Relaxed crystal structures

CrTiO5 (Pnma), relaxed in r2SCAN+U:
{"group": "Pnma", "cell": {"a": 7.318, "b": 6.706, "c": 7.751}, "sites": [["Ti", "4c", 0.1425, 0.25, 0.2473], ["Cr", "4c", 0.8768, 0.25, 0.8711], ["O", "4c", 0.6984, 0.25, -0.0013], ["O", "4c", 0.056, 0.25, -0.0019], ["O", "8d", 0.1233, 0.5497, 0.2495], ["O", "4c", 0.3729, 0.25, 0.198]]}

CrTiO5 (Pnma), relaxed in r2SCAN:
{"group": "Pnma", "cell": {"a": 7.334, "b": 6.696, "c": 7.742}, "sites": [["Ti", "4c", 0.1449, 0.25, 0.2464], ["Cr", "4c", 0.8769, 0.25, 0.8717], ["O", "4c", 0.699, 0.25, -0.0003], ["O", "4c", 0.056, 0.25, -0.0016], ["O", "8d", 0.1235, 0.5493, 0.2489], ["O", "4c", 0.3731, 0.25, 0.1971]]}

AgCrO4 (Cmcm), relaxed in r2SCAN+U:
{"group": "Cmcm", "cell": {"a": 5.538, "b": 9.235, "c": 6.64}, "sites": [["Ag", "4a", 0, 0, 0], ["Cr", "4c", 0, 0.3691, 0.25], ["O", "8f", 0, 0.2713, 0.0529], ["O", "8g", 0.2441, -0.0256, 0.25]]}

AgCrO4 (Pnma), relaxed in r2SCAN+U:
{"group": "Pnma", "cell": {"a": 8.341, "b": 7.139, "c": 5.696}, "sites": [["Ag", "4a", 0, 0, 0], ["Cr", "4c", 0.1474, 0.25, 0.4579], ["O", "4c", 0.0175, 0.25, 0.6667], ["O", "4c", 0.0516, 0.25, 0.1876], ["O", "8d", 0.2448, 0.5596, 0.9766]]}

Ca6CoCr5O24 (I-4m2), relaxed in r2SCAN+U:
{"group": "I-4m2", "cell": {"a": 7.234, "c": 18.734}, "sites": [["Co", "2a", 0, 0, 0], ["Cr", "4e", 0, 0, 0.3336], ["Cr", "2d", 0, 0.5, 0.75], ["Cr", "4f", 0, 0.5, 0.0836], ["Ca", "2b", 0, 0, 0.5], ["Ca", "4e", 0, 0, 0.1667], ["Ca", "2c", 0, 0.5, 0.25], ["Ca", "4f", 0, 0.5, 0.5823], ["O", "8i", 0.1782, 0, 0.0545], ["O", "8i", 0.1799, 0, 0.3869], ["O", "8i", 0.1797, 0, 0.7197], ["O", "8i", 0.3202, 0, 0.5303], ["O", "8i", 0.3205, 0, 0.863], ["O", "8i", 0.3206, 0, 0.1965]]}

Ca10NiCr9O40 (I-4m2), relaxed in r2SCAN+U:
{"group": "I-4m2", "cell": {"a": 7.234, "c": 31.233}, "sites": [["Ni", "2a", 0, 0, 0], ["Cr", "4e", 0, 0, 0.2003], ["Cr", "4e", 0, 0, 0.4001], ["Cr", "2c", 0, 0.5, 0.25], ["Cr", "4f", 0, 0.5, 0.0503], ["Cr", "4f", 0, 0.5, 0.6494], ["Ca", "2b", 0, 0, 0.5], ["Ca", "4e", 0, 0, 0.1], ["Ca", "4e", 0, 0, 0.3002], ["Ca", "2d", 0, 0.5, 0.75], ["Ca", "4f", 0, 0.5, 0.1501], ["Ca", "4f", 0, 0.5, 0.549], ["O", "8i", 0.1783, 0, 0.0335], ["O", "8i", 0.1798, 0, 0.2322], ["O", "8i", 0.1798, 0, 0.4321], ["O", "8i", 0.1796, 0, 0.6319], ["O", "8i", 0.1796, 0, 0.8317], ["O", "8i", 0.3203, 0, 0.5183], ["O", "8i", 0.3203, 0, 0.718], ["O", "8i", 0.3207, 0, 0.9176], ["O", "8i", 0.3205, 0, 0.1173], ["O", "8i", 0.3205, 0, 0.3186]]}

Ca6FeCr5O24 (I-4m2), relaxed in r2SCAN+U:
{"group": "I-4m2", "cell": {"a": 7.231, "c": 18.738}, "sites": [["Fe", "2a", 0, 0, 0], ["Cr", "4e", 0, 0, 0.3334], ["Cr", "2d", 0, 0.5, 0.75], ["Cr", "4f", 0, 0.5, 0.0835], ["Ca", "2b", 0, 0, 0.5], ["Ca", "4e", 0, 0, 0.1666], ["Ca", "2c", 0, 0.5, 0.25], ["Ca", "4f", 0, 0.5, 0.5826], ["O", "8i", 0.1783, 0, 0.0539], ["O", "8i", 0.1799, 0, 0.3867], ["O", "8i", 0.1797, 0, 0.7198], ["O", "8i", 0.3203, 0, 0.5301], ["O", "8i", 0.3204, 0, 0.8632], ["O", "8i", 0.3205, 0, 0.1966]]}

Ca10NiCr9O40 (F222), relaxed in r2SCAN+U:
{"group": "F222", "cell": {"a": 10.462, "b": 9.926, "c": 31.23}, "sites": [["Ni", "4a", 0, 0, 0], ["Cr", "8g", 0, 0, 0.2018], ["Cr", "8g", 0, 0, 0.4008], ["Cr", "4c", 0.25, 0.25, 0.25], ["Cr", "8h", 0.25, 0.25, 0.0539], ["Cr", "8h", 0.25, 0.25, 0.6465], ["Ca", "4b", 0, 0, 0.5], ["Ca", "8g", 0, 0, 0.102], ["Ca", "8g", 0, 0, 0.3018], ["Ca", "4d", 0.25, 0.25, 0.75], ["Ca", "8h", 0.25, 0.25, 0.1512], ["Ca", "8h", 0.25, 0.25, 0.5445], ["O", "16k", 0.1595, -0.0157, 0.0227], ["O", "16k", 0.0875, -0.0937, 0.2336], ["O", "16k", 0.0899, -0.0908, 0.4327], ["O", "16k", 0.0844, -0.0953, 0.6315], ["O", "16k", 0.0878, -0.0914, 0.8304], ["O", "16k", 0.1469, -0.1767, 0.5216], ["O", "16k", 0.162, -0.1572, 0.7182], ["O", "16k", 0.1724, -0.1498, 0.9132], ["O", "16k", 0.1587, -0.1609, 0.1142], ["O", "16k", 0.1658, -0.1551, 0.3212]]}

Ca10NiCr9O40 (C2), relaxed in r2SCAN+U:
{"group": "C2", "cell": {"a": 10.172, "b": 10.29, "c": 16.314, "beta": 106.49}, "sites": [["Ni", "2a", 0, -0.0447, 0], ["Cr", "4c", 0.2092, -0.0049, 0.4013], ["Cr", "4c", 0.3965, 0.0029, 0.8004], ["Cr", "2b", 0, 0.7508, 0.5], ["Cr", "4c", 0.3024, 0.2591, 0.1011], ["Cr", "4c", 0.9126, 0.2388, 0.299], ["Ca", "2a", 0, 0.5078, 0], ["Ca", "4c", 0.1212, -0.0049, 0.2028], ["Ca", "4c", 0.3008, -0.0033, 0.601], ["Ca", "2b", 0, 0.2398, 0.5], ["Ca", "4c", 0.4049, 0.2544, 0.3003], ["Ca", "4c", 0.81, 0.2507, 0.0981], ["O", "4c", -0.029, 0.1296, 0.0343], ["O", "4c", 0.139, -0.0997, 0.0763], ["O", "4c", 0.1486, 0.0835, 0.4658], ["O", "4c", 0.3289, -0.0951, 0.4643], ["O", "4c", 0.3369, 0.0935, 0.8641], ["O", "4c", 0.5191, -0.0839, 0.864], ["O", "4c", 0.5453, 0.0913, 0.2655], ["O", "4c", 0.7235, -0.0879, 0.2617], ["O", "4c", 0.7301, 0.0859, 0.6621], ["O", "4c", 0.9113, -0.0926, 0.6631], ["O", "4c", 0.3561, 0.1669, 0.0352], ["O", "4c", 0.6819, -0.1497, 0.04], ["O", "4c", 0.5615, 0.1613, 0.4366], ["O", "4c", 0.8803, -0.16, 0.4358], ["O", "4c", 0.753, 0.17, 0.8323], ["O", "4c", 0.0736, -0.1517, 0.8383], ["O", "4c", 0.9662, 0.1528, 0.2293], ["O", "4c", 0.293, -0.167, 0.2413], ["O", "4c", 0.147, 0.1478, 0.637], ["O", "4c", 0.465, -0.175, 0.637]]}

Ca10CoCr9O40 (I-4m2), relaxed in r2SCAN+U:
{"group": "I-4m2", "cell": {"a": 7.227, "c": 31.333}, "sites": [["Co", "2a", 0, 0, 0], ["Cr", "4e", 0, 0, 0.2003], ["Cr", "4e", 0, 0, 0.4], ["Cr", "2c", 0, 0.5, 0.25], ["Cr", "4f", 0, 0.5, 0.05], ["Cr", "4f", 0, 0.5, 0.6502], ["Ca", "2b", 0, 0, 0.5], ["Ca", "4e", 0, 0, 0.1006], ["Ca", "4e", 0, 0, 0.3], ["Ca", "2d", 0, 0.5, 0.75], ["Ca", "4f", 0, 0.5, 0.15], ["Ca", "4f", 0, 0.5, 0.55], ["O", "8i", 0.1737, 0, 0.0349], ["O", "8i", 0.1798, 0, 0.2321], ["O", "8i", 0.1799, 0, 0.4319], ["O", "8i", 0.1798, 0, 0.6318], ["O", "8i", 0.18, 0, 0.8316], ["O", "8i", 0.3204, 0, 0.5179], ["O", "8i", 0.3202, 0, 0.7181], ["O", "8i", 0.3208, 0, 0.9181], ["O", "8i", 0.3205, 0, 0.1182], ["O", "8i", 0.3201, 0, 0.318]]}

Ca10CoCr9O40 (C2), relaxed in r2SCAN+U:
{"group": "C2", "cell": {"a": 10.177, "b": 10.307, "c": 16.36, "beta": 106.37}, "sites": [["Co", "2a", 0, -0.0542, 0], ["Cr", "4c", 0.2099, -0.006, 0.4024], ["Cr", "4c", 0.3968, 0.0051, 0.8002], ["Cr", "2b", 0, 0.7502, 0.5], ["Cr", "4c", 0.3003, 0.2616, 0.1014], ["Cr", "4c", 0.9151, 0.2372, 0.3], ["Ca", "2a", 0, 0.5121, 0], ["Ca", "4c", 0.1225, -0.0077, 0.2058], ["Ca", "4c", 0.3012, -0.0037, 0.6014], ["Ca", "2b", 0, 0.238, 0.5], ["Ca", "4c", 0.403, 0.2544, 0.3006], ["Ca", "4c", 0.8047, 0.2604, 0.1004], ["O", "4c", -0.0287, 0.134, 0.0315], ["O", "4c", 0.141, -0.0935, 0.0826], ["O", "4c", 0.15, 0.0823, 0.467], ["O", "4c", 0.3298, -0.096, 0.4645], ["O", "4c", 0.3372, 0.0965, 0.8634], ["O", "4c", 0.519, -0.0809, 0.8642], ["O", "4c", 0.5444, 0.0923, 0.2658], ["O", "4c", 0.7227, -0.0863, 0.2614], ["O", "4c", 0.7303, 0.0851, 0.6611], ["O", "4c", 0.9111, -0.0935, 0.6613], ["O", "4c", 0.3546, 0.171, 0.0347], ["O", "4c", 0.6815, -0.146, 0.0405], ["O", "4c", 0.561, 0.1608, 0.4365], ["O", "4c", 0.8801, -0.1608, 0.4361], ["O", "4c", 0.7578, 0.1717, 0.8338], ["O", "4c", 0.0759, -0.1516, 0.8368], ["O", "4c", 0.9667, 0.1537, 0.2286], ["O", "4c", 0.2957, -0.167, 0.2447], ["O", "4c", 0.1442, 0.1451, 0.6366], ["O", "4c", 0.4618, -0.178, 0.6361]]}

Ca10CoCr9O40 (P1), relaxed in r2SCAN+U:
{"group": "P1", "cell": {"a": 7.245, "b": 7.24, "c": 16.341, "alpha": 101.38, "beta": 101.46, "gamma": 90.12}, "sites": [["Co", "1a", 0.0646, -0.1014, 0.0198], ["Cr", "1a", 0.216, 0.2024, 0.4007], ["Cr", "1a", -0.2029, -0.2136, -0.3991], ["Cr", "1a", 0.3912, 0.3933, 0.7989], ["Cr", "1a", -0.401, -0.3889, 0.2005], ["Cr", "1a", 0.25, 0.7504, 0.5014], ["Cr", "1a", 0.0296, 0.5539, 0.0937], ["Cr", "1a", -0.5632, -0.0489, -0.0993], ["Cr", "1a", 0.6799, 0.1559, 0.2999], ["Cr", "1a", -0.1538, -0.6757, -0.3023], ["Ca", "1a", 0.4859, 0.4978, -0.002], ["Ca", "1a", 0.1326, 0.1358, 0.2055], ["Ca", "1a", -0.1101, -0.1271, -0.1943], ["Ca", "1a", 0.3045, 0.2942, 0.6011], ["Ca", "1a", -0.2963, -0.2987, 0.4014], ["Ca", "1a", 0.7627, 0.2413, 0.5003], ["Ca", "1a", 0.1508, 0.6644, 0.3053], ["Ca", "1a", -0.6582, -0.1539, -0.2986], ["Ca", "1a", 0.548, 0.063, 0.1], ["Ca", "1a", -0.0663, -0.5667, -0.1054], ["O", "1a", -0.1337, 0.0893, 0.011], ["O", "1a", -0.1129, 0.1384, -0.0602], ["O", "1a", 0.2385, 0.0597, 0.0828], ["O", "1a", -0.0272, -0.2546, -0.0749], ["O", "1a", 0.0681, 0.2292, 0.4652], ["O", "1a", -0.2325, -0.0636, -0.4637], ["O", "1a", 0.4253, 0.2249, 0.4624], ["O", "1a", -0.2317, -0.422, -0.4632], ["O", "1a", 0.2417, 0.4166, 0.8627], ["O", "1a", -0.434, -0.2441, 0.1342], ["O", "1a", 0.5987, 0.4351, 0.8624], ["O", "1a", -0.4337, -0.6, 0.1393], ["O", "1a", 0.451, 0.6455, 0.2658], ["O", "1a", -0.6465, -0.4594, -0.2666], ["O", "1a", 0.8097, 0.6442, 0.2622], ["O", "1a", -0.6291, -0.8167, -0.2631], ["O", "1a", 0.6449, 0.8148, 0.6637], ["O", "1a", -0.8126, -0.6397, 0.3401], ["O", "1a", 0.0052, 0.8168, 0.6644], ["O", "1a", -0.8204, -0.0021, 0.3331], ["O", "1a", 0.1806, 0.4979, 0.0317], ["O", "1a", -0.5358, -0.1952, -0.0331], ["O", "1a", 0.8218, 0.4983, 0.0339], ["O", "1a", -0.5214, -0.8383, -0.0378], ["O", "1a", 0.3994, 0.7247, 0.437], ["O", "1a", -0.7202, -0.4032, -0.4368], ["O", "1a", 0.0411, 0.7224, 0.4374], ["O", "1a", -0.7206, -0.0425, -0.4344], ["O", "1a", 0.5807, 0.9064, 0.8343], ["O", "1a", -0.9271, -0.5575, 0.1732], ["O", "1a", 0.2262, 0.9288, 0.8396], ["O", "1a", -0.9548, -0.2132, 0.1303], ["O", "1a", 0.8154, 0.1235, 0.2282], ["O", "1a", -0.1257, -0.8187, -0.2345], ["O", "1a", 0.4647, 0.1296, 0.2447], ["O", "1a", -0.1272, -0.4639, -0.2436], ["O", "1a", 0.9985, 0.2916, 0.6344], ["O", "1a", -0.2845, 0.0053, 0.3639], ["O", "1a", 0.6384, 0.2939, 0.6335], ["O", "1a", -0.2854, -0.6357, 0.3632]]}
